Relaxed crystal structures

Ti3TcRh2 (P4/mmm), relaxed in r2SCAN:
{"group": "P4/mmm", "cell": {"a": 3.106, "c": 9.161}, "sites": [["Ti", "1a", 0, 0, 0], ["Ti", "2g", 0, 0, 0.3397], ["Tc", "1d", 0.5, 0.5, 0.5], ["Rh", "2h", 0.5, 0.5, 0.1624]]}

Ti3TcRh2 (P-3m1), relaxed in r2SCAN:
{"group": "P-3m1", "cell": {"a": 4.36, "c": 5.335}, "sites": [["Tc", "1a", 0, 0, 0], ["Rh", "2d", "1/3", "2/3", 0.3375], ["Ti", "1b", 0, 0, 0.5], ["Ti", "2d", "1/3", "2/3", 0.8401]]}
